Relaxed structures from a DFT study of SiMe4 adsorbed on bare Si(100), with buckled dimers (p(2×2))

They can include metastable forms and reference structures, such as a clean host or a free molecule. Learned potentials proposed many of the starting structures, and made any amorphous part.

A slab (C4H28Si57), relaxed in r2SCAN+rVV10 with the first 32 atoms held:
89
Lattice="10.8715 0 0 0 10.8715 0 0 0 30" pbc="T T F"
H 0.814 0.797 5.007
H 6.227 0.815 5
H 1.92 1.904 5.007
H 7.338 1.927 5
H 3.515 3.532 5.007
H 8.969 3.509 5
H 4.622 4.638 5.007
H 10.08 4.62 5
H 6.25 6.233 5.007
H 0.791 6.251 5
H 7.356 7.339 5.007
H 1.903 7.362 5
H 3.533 8.945 5
H 8.951 8.968 5.007
H 4.644 10.056 5
H 10.057 10.074 5.007
Si 0 0 5.929
Si 5.436 0 5.929
Si 2.718 2.718 5.929
Si 8.154 2.718 5.929
Si 0 5.436 5.929
Si 5.436 5.436 5.929
Si 2.718 8.154 5.929
Si 8.154 8.154 5.929
Si 4.077 1.359 7.287
Si 9.513 1.359 7.287
Si 1.359 4.077 7.287
Si 6.795 4.077 7.287
Si 4.077 6.795 7.287
Si 9.513 6.795 7.287
Si 1.359 9.513 7.287
Si 6.795 9.513 7.287
Si 8.141 0.01 8.643
Si 5.482 2.671 8.643
Si 10.825 2.766 8.642
Si 2.711 5.442 8.646
Si 8.166 5.426 8.644
Si 0.048 8.105 8.642
Si 5.39 8.201 8.642
Si 2.727 10.864 8.646
Si 1.335 1.387 9.902
Si 4.098 4.047 9.906
Si 6.772 6.815 9.898
Si 9.531 9.489 9.894
Si 6.817 1.337 10.101
Si 9.492 4.099 10.101
Si 1.383 6.769 10.1
Si 4.056 9.536 10.099
Si 10.863 0.001 11.214
Si 2.718 2.714 11.242
Si 5.44 5.433 11.224
Si 8.155 8.15 11.223
Si 5.433 0.003 11.509
Si 8.157 2.717 11.509
Si 0.008 5.429 11.511
Si 2.721 8.153 11.503
Si 4.231 6.79 12.749
Si 1.206 9.524 12.729
Si 9.675 1.368 12.762
Si 4.08 1.51 12.773
Si 1.359 3.92 12.779
Si 6.643 4.069 12.761
Si 9.522 6.944 12.755
Si 6.798 9.366 12.752
Si 2.035 0.684 13.533
Si 3.413 4.742 13.516
Si 7.466 6.125 13.484
Si 8.855 10.184 13.48
Si 0.443 2.271 14.248
Si 4.995 3.164 14.233
Si 5.896 7.698 14.194
Si 10.43 8.614 14.193
H 3.662 9.701 15.356
H 1.8 6.91 15.689
H 1.94 10.03 15.711
H 3.548 6.62 15.846
C 2.936 9.896 16.152
C 2.63 6.843 16.399
H 3.218 10.82 16.66
H 2.431 6.005 17.071
Si 2.843 8.445 17.355
H 5.288 8.232 17.684
H 0.442 8.723 17.894
C 4.427 8.37 18.343
C 1.369 8.712 18.473
H 4.584 9.288 18.913
H 1.442 9.664 19.004
H 4.413 7.537 19.05
H 1.286 7.92 19.22

A slab (C4H28Si57), relaxed in r2SCAN+rVV10 with the first 32 atoms held:
89
Lattice="10.8715 0 0 0 10.8715 0 0 0 30" pbc="T T F"
H 0.814 0.797 5.007
H 6.227 0.815 5
H 1.92 1.904 5.007
H 7.338 1.927 5
H 3.515 3.532 5.007
H 8.969 3.509 5
H 4.622 4.638 5.007
H 10.08 4.62 5
H 6.25 6.233 5.007
H 0.791 6.251 5
H 7.356 7.339 5.007
H 1.903 7.362 5
H 3.533 8.945 5
H 8.951 8.968 5.007
H 4.644 10.056 5
H 10.057 10.074 5.007
Si 0 0 5.929
Si 5.436 0 5.929
Si 2.718 2.718 5.929
Si 8.154 2.718 5.929
Si 0 5.436 5.929
Si 5.436 5.436 5.929
Si 2.718 8.154 5.929
Si 8.154 8.154 5.929
Si 4.077 1.359 7.287
Si 9.513 1.359 7.287
Si 1.359 4.077 7.287
Si 6.795 4.077 7.287
Si 4.077 6.795 7.287
Si 9.513 6.795 7.287
Si 1.359 9.513 7.287
Si 6.795 9.513 7.287
Si 8.142 0.01 8.643
Si 5.482 2.672 8.644
Si 10.824 2.767 8.64
Si 2.71 5.445 8.645
Si 8.165 5.426 8.645
Si 0.048 8.107 8.643
Si 5.391 8.2 8.642
Si 2.727 10.863 8.645
Si 1.334 1.386 9.897
Si 4.097 4.053 9.905
Si 6.772 6.815 9.902
Si 9.532 9.491 9.897
Si 6.819 1.339 10.101
Si 9.493 4.1 10.101
Si 1.383 6.771 10.101
Si 4.058 9.534 10.097
Si 10.865 0.002 11.215
Si 2.716 2.716 11.229
Si 5.438 5.433 11.23
Si 8.157 8.15 11.226
Si 5.436 0.002 11.506
Si 8.162 2.715 11.51
Si 0.009 5.429 11.511
Si 2.721 8.154 11.503
Si 4.069 1.512 12.748
Si 1.209 9.532 12.723
Si 9.683 1.371 12.767
Si 1.356 3.913 12.774
Si 6.648 4.07 12.762
Si 4.226 6.793 12.761
Si 9.526 6.945 12.76
Si 6.804 9.37 12.754
Si 3.413 4.733 13.496
Si 7.47 6.126 13.491
Si 8.864 10.186 13.48
Si 2.057 0.665 13.587
Si 4.987 3.158 14.21
Si 5.899 7.702 14.196
Si 10.441 8.616 14.194
Si 0.442 2.278 14.266
H 3.634 10.065 15.166
H 1.934 10.387 15.695
C 2.997 10.447 15.969
H 3.471 7.231 16.13
H 3.275 0.602 16.216
H 1.759 7.514 16.487
C 2.77 7.561 16.902
H 5.645 9.084 17.271
Si 3.187 9.292 17.466
H 2.827 6.849 17.729
C 4.954 9.397 18.058
H 0.966 9.821 18.43
H 5.217 10.416 18.354
C 1.997 9.862 18.787
H 5.117 8.747 18.921
H 2.204 0.018 19.094
H 2.065 9.23 19.676

A slab (C4H28Si57), relaxed in r2SCAN+rVV10 with the first 32 atoms held:
89
Lattice="10.8715 0 0 0 10.8715 0 0 0 30" pbc="T T F"
H 0.814 0.797 5.007
H 6.227 0.815 5
H 1.92 1.904 5.007
H 7.338 1.927 5
H 3.515 3.532 5.007
H 8.969 3.509 5
H 4.622 4.638 5.007
H 10.08 4.62 5
H 6.25 6.233 5.007
H 0.791 6.251 5
H 7.356 7.339 5.007
H 1.903 7.362 5
H 3.533 8.945 5
H 8.951 8.968 5.007
H 4.644 10.056 5
H 10.057 10.074 5.007
Si 0 0 5.929
Si 5.436 0 5.929
Si 2.718 2.718 5.929
Si 8.154 2.718 5.929
Si 0 5.436 5.929
Si 5.436 5.436 5.929
Si 2.718 8.154 5.929
Si 8.154 8.154 5.929
Si 4.077 1.359 7.287
Si 9.513 1.359 7.287
Si 1.359 4.077 7.287
Si 6.795 4.077 7.287
Si 4.077 6.795 7.287
Si 9.513 6.795 7.287
Si 1.359 9.513 7.287
Si 6.795 9.513 7.287
Si 8.143 0.01 8.645
Si 5.484 2.669 8.64
Si 10.826 2.764 8.644
Si 2.709 5.445 8.645
Si 8.166 5.426 8.642
Si 0.045 8.108 8.642
Si 5.389 8.201 8.643
Si 2.726 10.863 8.645
Si 1.339 1.384 9.905
Si 4.102 4.05 9.896
Si 6.776 6.817 9.896
Si 9.536 9.492 9.902
Si 6.815 1.336 10.101
Si 9.489 4.097 10.1
Si 1.378 6.773 10.097
Si 4.053 9.537 10.1
Si 10.87 0.003 11.229
Si 2.721 2.72 11.229
Si 5.444 5.433 11.213
Si 8.151 8.158 11.225
Si 5.427 0.008 11.511
Si 8.146 2.721 11.509
Si 0 5.434 11.505
Si 2.715 8.154 11.502
Si 1.365 3.924 12.748
Si 4.228 6.776 12.719
Si 9.659 1.366 12.761
Si 4.08 1.523 12.774
Si 6.625 4.064 12.765
Si 9.504 6.938 12.752
Si 6.781 9.362 12.758
Si 1.209 9.514 12.759
Si 2.023 0.702 13.497
Si 7.444 6.121 13.478
Si 8.836 10.182 13.489
Si 3.38 4.771 13.579
Si 0.448 2.278 14.21
Si 5.868 7.69 14.191
Si 10.407 8.606 14.194
Si 4.993 3.16 14.264
H 1.778 6.28 15.152
H 3.48 5.938 15.662
C 2.42 5.908 15.956
H 1.975 9.138 16.059
H 2.127 4.893 16.231
H 3.696 8.846 16.365
C 2.699 8.817 16.814
H 10.697 7.335 17.307
Si 2.285 7.101 17.428
H 2.675 9.546 17.628
C 0.537 7.028 18.078
H 4.534 6.583 18.331
H 0.272 6.019 18.401
C 3.514 6.552 18.722
H 0.409 7.696 18.933
H 3.315 5.53 19.054
H 3.476 7.199 19.601

A slab (C4H28Si57), relaxed in r2SCAN+rVV10 with the first 32 atoms held:
89
Lattice="10.8715 0 0 0 10.8715 0 0 0 30" pbc="T T F"
H 0.814 0.797 5.007
H 6.227 0.815 5
H 1.92 1.904 5.007
H 7.338 1.927 5
H 3.515 3.532 5.007
H 8.969 3.509 5
H 4.622 4.638 5.007
H 10.08 4.62 5
H 6.25 6.233 5.007
H 0.791 6.251 5
H 7.356 7.339 5.007
H 1.903 7.362 5
H 3.533 8.945 5
H 8.951 8.968 5.007
H 4.644 10.056 5
H 10.057 10.074 5.007
Si 0 0 5.929
Si 5.436 0 5.929
Si 2.718 2.718 5.929
Si 8.154 2.718 5.929
Si 0 5.436 5.929
Si 5.436 5.436 5.929
Si 2.718 8.154 5.929
Si 8.154 8.154 5.929
Si 4.077 1.359 7.287
Si 9.513 1.359 7.287
Si 1.359 4.077 7.287
Si 6.795 4.077 7.287
Si 4.077 6.795 7.287
Si 9.513 6.795 7.287
Si 1.359 9.513 7.287
Si 6.795 9.513 7.287
Si 8.144 0.013 8.643
Si 5.483 2.672 8.643
Si 10.824 2.765 8.642
Si 2.712 5.444 8.646
Si 8.161 5.428 8.646
Si 0.048 8.107 8.642
Si 5.388 8.201 8.642
Si 2.728 10.86 8.643
Si 1.337 1.381 9.897
Si 4.106 4.055 9.905
Si 6.766 6.818 9.903
Si 9.536 9.493 9.895
Si 6.816 1.337 10.101
Si 9.489 4.099 10.099
Si 1.384 6.772 10.1
Si 4.054 9.534 10.101
Si 0.001 -0.001 11.223
Si 2.72 2.713 11.221
Si 5.437 5.436 11.242
Si 8.152 8.162 11.216
Si 5.436 -0.001 11.508
Si 8.149 2.723 11.509
Si 0 5.436 11.502
Si 2.723 8.148 11.511
Si 1.365 3.925 12.743
Si 9.502 6.949 12.733
Si 9.659 1.36 12.752
Si 4.083 1.514 12.761
Si 6.642 4.075 12.775
Si 4.232 6.797 12.778
Si 6.786 9.354 12.761
Si 1.21 9.508 12.755
Si 2.028 0.692 13.484
Si 3.41 4.744 13.518
Si 7.468 6.122 13.53
Si 8.84 10.176 13.481
Si 0.454 2.265 14.192
Si 4.989 3.16 14.236
Si 5.883 7.711 14.243
Si 10.412 8.602 14.193
H 9.333 4.524 15.431
H 1.266 6.365 15.593
H 1.559 4.622 15.812
H 9.017 6.254 15.75
C 9.171 5.272 16.214
C 1.361 5.564 16.334
H 8.264 5.004 16.762
H 2.223 5.789 16.967
Si 10.666 5.387 17.357
H 10.863 2.948 17.733
H 10.406 7.8 17.851
C 10.781 3.827 18.378
C 10.459 6.888 18.45
H 9.9 3.697 19.01
H 0.786 3.844 19.029
H 9.543 6.825 19.043
H 0.425 6.993 19.144
